Relaxed point defects in Mg2HgTe3 (Cc)

Each is one defect in a periodic cell, named by the atoms that it adds and removes. Nearby atoms may have rearranged, and its site needn't be the most stable one. Unless it was free, the lattice is the bulk crystal's, which may come from another functional.

One interstitial P atom (Hg8Mg16PTe24, charge -3), relaxed in r2SCAN+rVV10:
49
Lattice="6.6228 -6.8543 -7.4737 6.6228 6.8543 -7.4737 9.2107 -6.8543 7.4803" pbc="T T T"
Mg 12.395 -0.754 -11.412
Mg 15.716 -3.381 -11.035
Te 10.769 -2.921 -10.515
Te 10.608 1.197 -10.212
Te 14.685 -1.174 -9.817
Te 9.719 -5.686 -7.847
Mg 10.656 -3.138 -7.696
Mg 14.413 -5.755 -7.465
Mg 6.89 -5.637 -7.528
Mg 18.403 -3.388 -7.456
Mg 10.469 1.168 -7.426
Hg 14.53 -1.43 -7.11
Te 17.032 -5.636 -6.552
Te 9.147 -1.116 -6.515
Te 13.112 1.097 -6.533
Te 9.09 3.39 -6.396
Te 13.017 -3.628 -6.297
P 7.428 -6.191 -5.18
Mg 6.058 -4.263 -4.202
Hg 9.5 -5.742 -4.008
Mg 17.306 -10.206 -3.667
Mg 13.18 -8.001 -3.662
Hg 17.144 -5.623 -3.694
Mg 9.083 -1.021 -3.706
Hg 13.243 1.213 -3.701
Mg 13.171 -3.332 -3.563
Te 4.257 -1.704 -3.06
Hg 4.685 1.097 -3.037
Te 11.746 -1.068 -2.872
Te 11.783 -10.223 -2.765
Te 15.823 -7.99 -2.815
Te 11.966 -5.691 -2.695
Te 15.824 -3.277 -2.724
Te 7.736 1.2 -2.744
Te 8.094 -3.289 -2.58
Hg 4.021 -1.505 -0.212
Hg 11.691 -1.208 -0.001
Hg 15.573 -7.813 0.054
Mg 11.839 -5.715 0.089
Mg 7.825 -3.475 0.104
Mg 15.672 -3.323 0.066
Te 14.432 -10.308 0.704
Te 14.342 -0.985 0.739
Te 10.429 -3.518 1.041
Te 14.396 -5.542 1.111
Te 6.582 -1.192 1.056
Te 10.638 -7.986 1.154
Mg 10.801 -7.966 3.926
Te 9.303 -5.667 4.61

One interstitial P atom (Hg8Mg16PTe24, charge -1), loosely relaxed in r2SCAN+rVV10:
49
Lattice="6.6228 -6.8543 -7.4737 6.6228 6.8543 -7.4737 9.2107 -6.8543 7.4803" pbc="T T T"
P 14.675 -1.134 -11.612
Mg 12.154 -1.158 -11.428
Te 10.575 -3.349 -10.493
Te 10.761 1.069 -10.446
Te 14.079 -2.021 -9.323
Mg 10.816 -3.38 -7.709
Mg 10.727 1.015 -7.683
Mg 14.542 -5.585 -7.634
Mg 6.731 -5.741 -7.53
Mg 6.774 3.448 -7.504
Hg 14.754 -0.89 -6.913
Te 9.365 -5.53 -6.718
Te 9.376 -1.201 -6.699
Te 9.417 3.241 -6.7
Te 17.162 -5.625 -6.645
Te 13.242 -3.498 -6.318
Mg 9.281 -1.206 -3.925
Mg 9.253 3.526 -3.888
Mg 13.228 -7.882 -3.825
Hg 17.241 -5.718 -3.793
Mg 5.355 -3.43 -3.821
Hg 5.34 1.147 -3.751
Hg 9.085 -5.812 -3.713
Mg 13.254 -3.502 -3.584
Hg 13.082 1.258 -3.574
Te 8.082 1.084 -2.964
Te 15.859 -8.032 -2.92
Te 11.866 -1.19 -2.914
Te 11.831 -10.068 -2.787
Te 11.848 -5.725 -2.757
Te 7.95 -3.386 -2.824
Te 15.921 -3.403 -2.801
Te 4.065 -1.193 -2.815
Hg 15.856 -8.001 -0.078
Hg 11.825 -1.116 -0.081
Mg 11.931 -10.248 -0.022
Mg 11.963 -5.68 -0.009
Mg 7.937 -3.331 -0.04
Hg 3.914 -1.12 0.08
Te 14.517 -1.155 0.733
Te 14.563 -10.348 0.877
Te 14.6 -5.654 0.854
Te 10.544 -3.468 0.879
Te 6.684 -1.035 0.876
Te 6.582 -5.512 1.029
Te 10.831 -7.956 1.111
Mg 10.535 -3.471 3.65
Mg 10.634 -7.962 3.859
Te 9.224 -5.702 4.646

One interstitial P atom (Hg8Mg16PTe24, charge +1), relaxed in r2SCAN+rVV10:
49
Lattice="6.6228 -6.8543 -7.4737 6.6228 6.8543 -7.4737 9.2107 -6.8543 7.4803" pbc="T T T"
Mg 11.619 -1.5 -11.84
P 12.845 0.57 -11.33
Mg 15.746 -3.185 -11.22
Te 10.623 -3.464 -10.259
Te 10.576 1.003 -10.183
Te 14.631 -0.735 -10.078
Mg 14.576 -5.683 -7.548
Mg 10.607 -3.377 -7.463
Mg 6.599 -5.828 -7.384
Hg 6.562 -1.231 -7.374
Mg 10.627 1.191 -7.359
Hg 14.445 -0.997 -7.108
Te 17.225 -5.73 -6.7
Te 13.238 -3.455 -6.558
Te 9.29 -1.106 -6.59
Te 9.254 -5.627 -6.511
Te 9.25 3.452 -6.506
Hg 16.865 -5.938 -3.953
Mg 13.248 -8.003 -3.786
Mg 13.42 -3.356 -3.784
Mg 9.28 -0.924 -3.841
Hg 9.597 -5.348 -3.681
Mg 5.522 -3.632 -3.679
Hg 5.301 1.006 -3.696
Hg 13.196 1.322 -3.55
Te 11.918 -1.136 -3.038
Te 16.058 -3.453 -2.913
Te 15.829 -8.206 -2.77
Te 12.207 -5.634 -2.778
Te 4.062 -1.332 -2.833
Te 7.986 1.309 -2.834
Te 11.754 -10.088 -2.742
Te 8.09 -3.154 -2.742
Hg 11.668 -1.282 -0.265
Mg 15.945 -3.619 -0.156
Mg 11.889 -10.226 0.034
Mg 11.921 -5.724 -0.03
Mg 7.977 -3.303 0.006
Hg 3.937 -1.072 -0.014
Te 14.453 -1.385 0.432
Te 14.525 -5.727 0.93
Te 6.641 -1.057 0.929
Te 14.474 -10.415 1.003
Te 10.597 -7.955 0.958
Te 6.587 -5.47 1.034
Te 10.553 -3.531 0.965
Mg 10.659 -7.945 3.731
Mg 10.61 -3.535 3.74
Te 9.284 -5.734 4.753

One interstitial P atom (Hg8Mg16PTe24, charge +3), loosely relaxed in r2SCAN+rVV10:
49
Lattice="6.6228 -6.8543 -7.4737 6.6228 6.8543 -7.4737 9.2107 -6.8543 7.4803" pbc="T T T"
Mg 11.686 -1.389 -10.913
Te 14.534 -0.954 -10.455
Te 10.588 1.05 -10.297
Te 10.502 -3.683 -10.07
Mg 14.547 -5.643 -7.501
Mg 10.573 1.037 -7.546
Mg 6.679 3.501 -7.443
Mg 10.411 -3.427 -7.301
Hg 14.413 -1.091 -6.924
Te 9.141 -5.994 -6.483
Te 13.09 -3.495 -6.508
Te 9.22 -1.123 -6.497
Te 9.252 3.256 -6.546
Te 17.108 -5.502 -6.43
Te 21.322 -7.821 -6.328
P 7.121 -6.371 -4.934
Mg 13.283 -8.116 -3.872
Mg 5.365 -3.677 -3.897
Mg 9.312 -0.989 -3.75
Hg 13.082 1.216 -3.766
Mg 9.257 3.508 -3.823
Mg 13.325 -3.401 -3.731
Hg 5.399 0.998 -3.703
Hg 17.046 -5.67 -3.545
Hg 9.68 -5.197 -3.223
Te 4.046 -1.341 -2.975
Te 11.825 -10.186 -2.82
Te 15.843 -8.067 -2.822
Te 7.892 -3.22 -2.778
Te 11.934 -1.172 -2.82
Te 8.025 1.26 -2.777
Te 12.244 -5.777 -2.744
Te 15.881 -3.258 -2.73
Mg 15.834 -12.421 -0.383
Hg 4.048 -1.521 -0.205
Mg 11.919 -10.273 -0.07
Hg 11.359 -0.956 -0.104
Hg 15.754 -7.884 0.008
Mg 11.922 -5.72 0.028
Mg 8.017 -3.332 0.023
Te 14.535 -10.317 0.828
Te 10.567 -8.012 0.831
Te 6.548 -5.532 0.859
Te 10.638 -3.436 0.935
Te 6.623 -1.078 0.859
Te 14.508 -5.576 0.968
Mg 10.637 -7.997 3.615
Mg 10.589 -3.423 3.72
Te 9.228 -5.738 4.411

One interstitial P atom (Hg8Mg16PTe24, charge -2, atomic moments summing to 0.5 μB), loosely relaxed in r2SCAN+rVV10:
49
Lattice="6.6228 -6.8543 -7.4737 6.6228 6.8543 -7.4737 9.2107 -6.8543 7.4803" pbc="T T T"
Mg 12.339 -0.884 -11.434
Mg 15.755 -3.353 -11.085
Te 10.73 -3.046 -10.411
Te 10.69 1.195 -10.3
Te 14.624 -1.184 -9.851
Te 9.426 -5.644 -7.601
Mg 10.619 -3.201 -7.604
Mg 14.432 -5.743 -7.483
Mg 10.501 1.194 -7.509
Mg 18.393 -3.361 -7.438
Hg 14.414 -1.348 -7.117
Te 17.05 -5.633 -6.567
Te 9.197 -1.074 -6.522
Te 13.104 1.156 -6.537
Te 9.15 3.412 -6.441
Te 13.031 -3.632 -6.299
P 7.646 -6.364 -5.207
Mg 6.231 -4.421 -4.273
Hg 9.53 -5.681 -3.823
Mg 13.194 -7.97 -3.681
Hg 17.198 -5.657 -3.72
Mg 9.132 -1.005 -3.72
Hg 13.185 1.247 -3.711
Mg 17.255 -10.24 -3.619
Mg 13.218 -3.337 -3.562
Hg 4.834 1.121 -3.326
Te 4.221 -1.558 -3.044
Te 11.782 -1.082 -2.859
Te 15.835 -7.982 -2.798
Te 7.803 1.22 -2.763
Te 11.793 -10.174 -2.746
Te 15.872 -3.316 -2.738
Te 12.016 -5.671 -2.634
Te 8.084 -3.261 -2.595
Hg 3.966 -1.369 -0.241
Mg 15.824 -12.544 -0.034
Mg 15.747 -3.376 0.039
Hg 11.639 -1.197 -0.015
Hg 15.663 -7.845 0.061
Mg 11.818 -5.718 0.138
Mg 7.831 -3.42 0.108
Te 14.417 -10.279 0.8
Te 14.321 -1.11 0.764
Te 6.543 -1.145 1.031
Te 10.555 -7.98 1.128
Te 14.418 -5.572 1.074
Te 10.429 -3.5 1.074
Mg 10.745 -7.946 3.903
Te 9.229 -5.683 4.623

One interstitial P atom (Hg8Mg16PTe24, atomic moments summing to 0.5 μB), loosely relaxed in r2SCAN+rVV10:
49
Lattice="6.6228 -6.8543 -7.4737 6.6228 6.8543 -7.4737 9.2107 -6.8543 7.4803" pbc="T T T"
P 14.649 -1.041 -11.607
Mg 12.019 -1.199 -11.49
Te 10.568 -3.359 -10.43
Te 10.766 1.058 -10.401
Te 14.132 -1.966 -9.419
Mg 6.711 -5.702 -7.566
Mg 14.562 -5.661 -7.553
Mg 10.749 -3.353 -7.64
Mg 10.677 1.052 -7.632
Mg 6.733 3.448 -7.535
Hg 14.748 -0.961 -6.854
Te 9.342 -5.534 -6.717
Te 9.38 3.328 -6.704
Te 17.18 -5.629 -6.61
Te 9.348 -1.161 -6.638
Te 13.241 -3.497 -6.373
Mg 9.272 -1.198 -3.867
Mg 9.258 3.432 -3.937
Mg 13.251 -7.921 -3.818
Hg 17.253 -5.726 -3.757
Mg 5.365 -3.459 -3.816
Hg 9.272 -5.796 -3.749
Hg 5.324 1.15 -3.748
Mg 13.267 -3.461 -3.625
Hg 13.087 1.255 -3.618
Te 15.865 -8.029 -2.891
Te 11.872 -1.174 -2.904
Te 8.053 1.097 -2.887
Te 11.807 -10.083 -2.807
Te 11.925 -5.718 -2.76
Te 7.969 -3.431 -2.846
Te 15.921 -3.398 -2.823
Te 4.069 -1.206 -2.841
Hg 15.846 -8.001 -0.051
Mg 7.965 -3.371 -0.068
Hg 11.805 -1.112 -0.076
Mg 11.934 -10.263 -0.037
Mg 11.963 -5.669 0.001
Hg 3.963 -1.061 0.013
Te 14.527 -1.133 0.707
Te 14.55 -10.341 0.883
Te 14.595 -5.645 0.872
Te 10.557 -3.462 0.892
Te 6.686 -1.097 0.889
Te 6.587 -5.555 0.979
Te 10.831 -7.964 1.085
Mg 10.535 -3.455 3.664
Mg 10.631 -7.959 3.843
Te 9.219 -5.698 4.62

One interstitial P atom (Hg8Mg16PTe24, charge +2, atomic moments summing to 0.5 μB), relaxed in r2SCAN+rVV10:
49
Lattice="6.6228 -6.8543 -7.4737 6.6228 6.8543 -7.4737 9.2107 -6.8543 7.4803" pbc="T T T"
Mg 15.885 -3.377 -11.252
Mg 11.714 -1.301 -11.046
Te 14.538 -1.06 -10.309
Te 10.58 1.081 -10.266
Te 10.529 -3.589 -10.144
Mg 14.542 -5.678 -7.494
Mg 10.547 1.108 -7.508
Mg 6.623 3.485 -7.468
Mg 10.484 -3.359 -7.379
Hg 14.454 -1.062 -7.119
Te 13.163 1.317 -6.591
Te 9.237 -5.873 -6.518
Te 17.122 -5.537 -6.474
Te 13.138 -3.467 -6.545
Te 9.235 -1.103 -6.493
Te 9.208 3.328 -6.524
P 7.238 -6.562 -4.989
Mg 5.422 -3.699 -3.88
Mg 13.257 -8.056 -3.82
Mg 13.291 -3.369 -3.765
Mg 9.305 -1.01 -3.735
Hg 5.337 0.999 -3.683
Hg 13.122 1.183 -3.749
Hg 17.065 -5.664 -3.608
Hg 9.546 -5.374 -3.343
Te 4.043 -1.367 -2.949
Te 11.85 -10.198 -2.814
Te 15.843 -8.052 -2.827
Te 12.167 -5.719 -2.755
Te 15.854 -3.281 -2.755
Te 7.927 -3.238 -2.755
Te 11.918 -1.165 -2.799
Te 7.994 1.231 -2.776
Mg 15.804 -12.469 -0.263
Hg 3.994 -1.397 -0.159
Mg 11.903 -10.256 -0.055
Hg 15.762 -7.898 0.004
Mg 11.908 -5.697 0.02
Mg 7.992 -3.327 0.032
Hg 11.625 -0.996 0.005
Te 14.517 -10.307 0.852
Te 10.59 -7.988 0.87
Te 10.605 -3.437 0.948
Te 6.608 -1.088 0.901
Te 14.496 -5.6 0.968
Te 14.542 -1.048 1.021
Mg 10.63 -7.998 3.653
Mg 10.571 -3.431 3.727
Te 9.252 -5.74 4.506

One interstitial Co atom (CoHg8Mg16Te24, charge +3, atomic moments summing to 3.3 μB), relaxed in r2SCAN+rVV10:
49
Lattice="6.6228 -6.8543 -7.4737 6.6228 6.8543 -7.4737 9.2107 -6.8543 7.4803" pbc="T T T"
Co 14.534 -1.135 -13.044
Mg 11.837 -1.112 -11.115
Te 14.556 -1.133 -10.392
Te 10.603 -3.417 -10.221
Te 10.617 1.204 -10.225
Mg 14.673 -5.671 -7.529
Mg 10.555 -3.454 -7.455
Mg 10.537 1.155 -7.464
Hg 6.646 -1.162 -7.438
Hg 14.415 -1.125 -7.039
Te 13.169 1.285 -6.56
Te 9.278 3.608 -6.552
Te 9.276 -5.875 -6.511
Te 17.259 -5.602 -6.494
Te 13.177 -3.553 -6.549
Te 9.329 -1.148 -6.549
Mg 13.233 -8.004 -3.767
Mg 5.327 -3.456 -3.791
Mg 13.258 -3.445 -3.762
Mg 9.314 -1.1 -3.777
Hg 5.344 1.198 -3.766
Mg 17.228 -10.289 -3.713
Hg 13.227 1.214 -3.689
Mg 9.306 3.413 -3.732
Hg 17.131 -5.711 -3.616
Hg 9.329 -5.54 -3.537
Te 3.999 -1.152 -2.987
Te 11.945 -1.163 -2.871
Te 11.891 -10.205 -2.798
Te 15.855 -8.048 -2.822
Te 12.002 -5.719 -2.803
Te 7.919 -3.293 -2.801
Te 15.856 -3.339 -2.826
Te 8.012 1.155 -2.837
Hg 4.341 -1.086 -0.252
Mg 15.845 -12.557 -0.071
Mg 15.85 -3.424 -0.069
Hg 11.502 -1.124 -0.116
Mg 11.954 -10.23 -0.035
Mg 11.925 -5.758 -0.028
Mg 8.053 -3.442 -0.029
Te 14.551 -10.338 0.917
Te 10.568 -7.998 0.891
Te 14.566 -5.672 0.869
Te 6.834 -1.124 0.929
Te 10.635 -3.518 0.974
Te 14.622 -1.139 1.018
Mg 10.546 -7.962 3.671
Te 9.289 -5.704 4.649

One interstitial Co atom (CoHg8Mg16Te24, charge +1, atomic moments summing to 1.9 μB), relaxed in r2SCAN+rVV10:
49
Lattice="6.6228 -6.8543 -7.4737 6.6228 6.8543 -7.4737 9.2107 -6.8543 7.4803" pbc="T T T"
Mg 11.848 -1.159 -11.222
Te 10.641 1.141 -10.256
Te 10.55 -3.396 -10.221
Te 14.45 -1.312 -10.226
Mg 14.609 -5.742 -7.508
Mg 10.608 -3.478 -7.45
Mg 10.616 1.054 -7.491
Mg 6.798 -5.734 -7.439
Hg 14.622 -0.912 -7.416
Te 17.201 -5.661 -6.538
Te 13.272 -3.453 -6.526
Te 9.322 -1.206 -6.528
Te 13.203 1.276 -6.458
Te 9.211 3.235 -6.481
Te 9.44 -5.783 -6.359
Co 12.112 -5.591 -5.581
Mg 9.29 -1.107 -3.767
Mg 13.195 -7.931 -3.746
Hg 17.149 -5.707 -3.683
Mg 5.282 -3.442 -3.747
Mg 13.227 -3.43 -3.702
Hg 5.272 1.193 -3.739
Mg 9.315 3.389 -3.706
Hg 13.228 1.169 -3.573
Hg 8.875 -5.705 -3.448
Te 11.78 -5.683 -2.864
Te 3.929 -1.17 -2.91
Te 11.906 -10.18 -2.761
Te 15.818 -8.04 -2.848
Te 15.832 -3.373 -2.779
Te 11.892 -1.179 -2.804
Te 7.961 1.134 -2.797
Te 7.85 -3.245 -2.697
Hg 3.729 -1.362 -0.146
Mg 11.973 -10.302 0.009
Hg 15.834 -8.033 0.002
Mg 11.913 -5.713 -0.036
Mg 15.834 -3.439 -0.002
Hg 11.94 -1.103 0.046
Mg 7.97 -3.351 0.09
Te 10.663 -8.007 0.924
Te 14.517 -5.7 0.896
Te 10.601 -3.462 0.934
Te 6.506 -1.07 0.926
Te 14.589 -10.384 0.962
Te 14.637 -1.128 0.966
Mg 10.502 -7.978 3.694
Mg 10.557 -3.441 3.715
Te 9.314 -5.704 4.737

One interstitial Co atom (CoHg8Mg16Te24, charge -1, atomic moments summing to 1.9 μB), loosely relaxed in r2SCAN+rVV10:
49
Lattice="6.6228 -6.8543 -7.4737 6.6228 6.8543 -7.4737 9.2107 -6.8543 7.4803" pbc="T T T"
Mg 11.98 -1.122 -11.357
Te 10.69 -3.378 -10.401
Te 10.69 1.13 -10.389
Te 14.553 -1.201 -10.205
Mg 14.671 -5.704 -7.658
Mg 10.576 -3.421 -7.635
Mg 10.572 1.085 -7.614
Hg 14.381 -1.184 -7.329
Te 9.228 -5.677 -6.922
Te 9.187 3.291 -6.84
Te 17.231 -5.66 -6.591
Te 13.164 -3.604 -6.584
Te 9.341 -1.176 -6.601
Te 13.177 1.239 -6.602
Hg 10.676 -8.072 -5.699
Hg 9.117 -5.572 -4.109
Mg 9.3 3.493 -4.071
Mg 13.218 -7.979 -4.01
Mg 13.203 -3.444 -3.83
Mg 9.256 -1.083 -3.823
Hg 17.154 -5.739 -3.718
Mg 5.246 -3.309 -3.747
Hg 5.254 0.921 -3.682
Hg 13.184 1.188 -3.734
Co 10.463 -7.751 -3.151
Te 8.036 1.244 -2.951
Te 15.816 -8.075 -2.901
Te 7.93 -3.355 -2.875
Te 15.81 -3.377 -2.899
Te 11.878 -1.19 -2.875
Te 11.866 -10.148 -2.722
Te 11.995 -5.715 -2.697
Te 3.952 -1.212 -2.55
Mg 15.8 -12.521 -0.106
Hg 15.859 -7.994 -0.063
Mg 8.049 -3.466 -0.091
Mg 15.792 -3.481 -0.119
Hg 11.875 -1.161 -0.002
Mg 11.92 -10.233 0.051
Mg 11.938 -5.81 0.067
Te 6.858 -1.144 0.705
Te 14.599 -1.147 0.835
Te 14.527 -10.297 0.947
Te 14.545 -5.715 0.931
Te 10.624 -3.53 0.916
Te 10.529 -8.013 0.976
Mg 10.646 -3.425 3.702
Mg 10.673 -7.984 3.765
Te 9.268 -5.68 4.599

One interstitial Co atom (CoHg8Mg16Te24, charge -3, atomic moments summing to 1.9 μB), loosely relaxed in r2SCAN+rVV10:
49
Lattice="6.6228 -6.8543 -7.4737 6.6228 6.8543 -7.4737 9.2107 -6.8543 7.4803" pbc="T T T"
Co 14.701 -1.119 -13.573
Mg 11.768 -1.051 -11.13
Te 14.487 -1.067 -10.963
Mg 15.957 -3.488 -10.853
Te 10.559 -3.367 -10.19
Te 10.567 1.231 -10.149
Hg 15.49 -2.746 -8.237
Mg 6.953 3.657 -7.486
Mg 6.843 -5.868 -7.448
Mg 10.546 -3.43 -7.386
Mg 14.364 -5.737 -7.296
Hg 6.517 -1.145 -7.309
Mg 10.723 1.182 -7.328
Te 13.413 0.92 -6.758
Te 17.111 -5.554 -6.502
Te 9.273 -1.107 -6.508
Te 13.103 -3.401 -6.412
Te 9.391 -5.642 -6.275
Te 9.427 3.303 -6.173
Hg 13.246 1.193 -4.009
Mg 13.224 -7.98 -3.797
Mg 5.408 -3.518 -3.765
Hg 5.433 1.319 -3.807
Mg 17.167 -10.297 -3.704
Hg 17.072 -5.706 -3.673
Mg 13.181 -3.422 -3.698
Mg 9.268 -1.156 -3.736
Hg 9.347 -5.49 -3.392
Te 4.203 -1.137 -3.107
Te 15.825 -3.309 -2.81
Te 11.897 -1.116 -2.831
Te 12.066 -10.273 -2.719
Te 15.827 -8.05 -2.737
Te 12.061 -5.707 -2.613
Te 7.899 -3.266 -2.57
Te 7.984 1.033 -2.646
Hg 2.331 -1.174 -0.981
Hg 11.777 -1.021 0.003
Mg 11.901 -10.125 0.071
Mg 11.994 -5.572 0.147
Mg 7.757 -3.374 0.255
Te 14.572 -10.47 0.941
Te 14.674 -5.457 0.851
Te 10.703 -7.799 0.981
Te 10.49 -3.391 0.997
Te 6.393 -1.127 0.978
Te 14.472 -1.143 1.031
Mg 10.68 -7.949 3.672
Te 9.276 -5.724 4.697

One interstitial Co atom (CoHg8Mg16Te24, charge -2, atomic moments summing to 1.1 μB), loosely relaxed in r2SCAN+rVV10:
49
Lattice="6.6228 -6.8543 -7.4737 6.6228 6.8543 -7.4737 9.2107 -6.8543 7.4803" pbc="T T T"
Mg 12.01 -1.134 -11.365
Te 10.697 -3.386 -10.414
Te 10.706 1.124 -10.416
Te 14.519 -1.338 -10.196
Mg 14.705 -5.687 -7.682
Mg 10.577 -3.453 -7.643
Mg 10.586 1.087 -7.638
Hg 14.349 -1.203 -7.356
Te 9.186 -5.628 -6.862
Te 9.193 3.281 -6.892
Te 17.256 -5.663 -6.593
Te 13.159 -3.634 -6.561
Te 9.366 -1.177 -6.621
Te 13.177 1.239 -6.591
Hg 10.686 -7.996 -5.738
Mg 9.377 3.571 -4.132
Mg 13.181 -7.98 -4.034
Hg 9.113 -5.58 -3.909
Mg 13.181 -3.531 -3.795
Mg 9.275 -1.086 -3.833
Hg 17.166 -5.745 -3.707
Mg 5.226 -3.284 -3.746
Hg 5.339 0.925 -3.661
Hg 13.05 1.276 -3.699
Co 10.357 -7.731 -3.222
Te 8.12 1.275 -2.977
Te 15.82 -8.093 -2.928
Te 15.805 -3.381 -2.901
Te 7.873 -3.27 -2.868
Te 11.895 -1.221 -2.891
Te 11.84 -10.041 -2.668
Te 12.063 -5.812 -2.673
Te 3.949 -1.177 -2.553
Mg 15.803 -12.523 -0.123
Hg 15.88 -8.001 -0.095
Mg 8.045 -3.466 -0.108
Mg 15.799 -3.503 -0.123
Hg 11.867 -1.186 -0.022
Mg 11.923 -10.21 0.089
Mg 11.945 -5.847 0.068
Te 6.917 -1.125 0.693
Te 14.6 -1.159 0.82
Te 14.551 -5.732 0.936
Te 10.625 -3.555 0.917
Te 14.531 -10.293 0.951
Te 10.504 -8.015 1.013
Mg 10.645 -3.458 3.71
Mg 10.651 -7.956 3.796
Te 9.203 -5.675 4.584

One interstitial Co atom (CoHg8Mg16Te24, atomic moments summing to 1.3 μB), relaxed in r2SCAN+rVV10:
49
Lattice="6.6228 -6.8543 -7.4737 6.6228 6.8543 -7.4737 9.2107 -6.8543 7.4803" pbc="T T T"
Mg 11.937 -1.114 -11.373
Te 10.718 -3.397 -10.392
Te 10.713 1.162 -10.389
Te 14.541 -1.296 -10.267
Mg 14.604 -5.739 -7.588
Mg 10.624 -3.393 -7.628
Mg 10.618 1.08 -7.627
Hg 14.525 -1.183 -7.348
Te 9.209 -5.571 -6.7
Te 9.212 3.268 -6.725
Te 17.205 -5.661 -6.622
Te 13.201 -3.549 -6.597
Te 9.343 -1.157 -6.613
Te 13.217 1.208 -6.642
Hg 10.526 -7.999 -5.917
Mg 9.182 3.299 -3.977
Mg 13.445 -7.986 -3.894
Hg 17.203 -5.696 -3.755
Hg 9.072 -5.53 -3.839
Mg 13.222 -3.422 -3.841
Mg 5.208 -3.275 -3.789
Mg 9.309 -1.11 -3.843
Hg 13.201 1.192 -3.793
Hg 5.188 0.895 -3.728
Co 10.401 -7.748 -3.242
Te 11.804 -10.088 -2.855
Te 15.986 -8.084 -2.861
Te 15.819 -3.389 -2.881
Te 11.911 -1.166 -2.878
Te 7.966 1.097 -2.874
Te 12.055 -5.782 -2.819
Te 7.868 -3.27 -2.832
Te 3.923 -1.215 -2.514
Mg 15.811 -12.536 -0.099
Mg 15.816 -3.456 -0.107
Mg 7.992 -3.425 -0.06
Mg 11.891 -10.245 -0.049
Hg 15.841 -8.005 -0.023
Mg 11.933 -5.777 -0.025
Hg 11.872 -1.152 -0.014
Te 6.73 -1.151 0.841
Te 14.597 -1.143 0.83
Te 14.488 -10.308 0.904
Te 14.532 -5.698 0.9
Te 10.6 -3.515 0.873
Te 10.61 -8.003 0.973
Mg 10.694 -3.468 3.66
Mg 10.655 -7.986 3.775
Te 9.273 -5.671 4.603

One interstitial Co atom (CoHg8Mg16Te24, charge +2, atomic moments summing to 2.7 μB), relaxed in r2SCAN+rVV10:
49
Lattice="6.6228 -6.8543 -7.4737 6.6228 6.8543 -7.4737 9.2107 -6.8543 7.4803" pbc="T T T"
Co 14.505 -1.15 -13.033
Mg 11.831 -1.106 -11.111
Te 14.552 -1.143 -10.378
Te 10.594 -3.407 -10.211
Te 10.624 1.207 -10.214
Mg 14.677 -5.68 -7.54
Hg 6.637 -1.162 -7.457
Mg 10.539 1.14 -7.459
Mg 10.542 -3.452 -7.448
Hg 14.419 -1.129 -7.063
Te 13.172 1.286 -6.56
Te 9.264 -5.879 -6.503
Te 17.247 -5.591 -6.495
Te 13.175 -3.559 -6.549
Te 9.321 -1.151 -6.526
Te 9.275 3.589 -6.548
Mg 13.258 -7.985 -3.777
Mg 5.338 -3.459 -3.789
Mg 13.277 -3.444 -3.762
Mg 9.327 -1.088 -3.769
Hg 5.344 1.215 -3.781
Mg 17.222 -10.284 -3.724
Hg 13.235 1.21 -3.688
Mg 9.317 3.412 -3.73
Hg 17.135 -5.714 -3.623
Hg 9.329 -5.551 -3.543
Te 4.007 -1.154 -2.991
Te 11.958 -1.17 -2.862
Te 11.906 -10.187 -2.813
Te 15.859 -8.057 -2.82
Te 12.005 -5.713 -2.808
Te 7.93 -3.287 -2.797
Te 15.87 -3.327 -2.817
Te 8.015 1.162 -2.831
Hg 4.313 -1.099 -0.255
Mg 15.843 -12.564 -0.066
Mg 15.844 -3.416 -0.065
Hg 11.491 -1.121 -0.109
Mg 11.956 -10.243 -0.048
Mg 11.948 -5.75 -0.04
Mg 8.042 -3.428 -0.029
Te 14.546 -10.347 0.929
Te 10.576 -7.996 0.875
Te 14.564 -5.663 0.879
Te 6.814 -1.118 0.929
Te 10.625 -3.534 0.968
Te 14.595 -1.138 1.018
Mg 10.56 -7.961 3.661
Te 9.297 -5.709 4.655
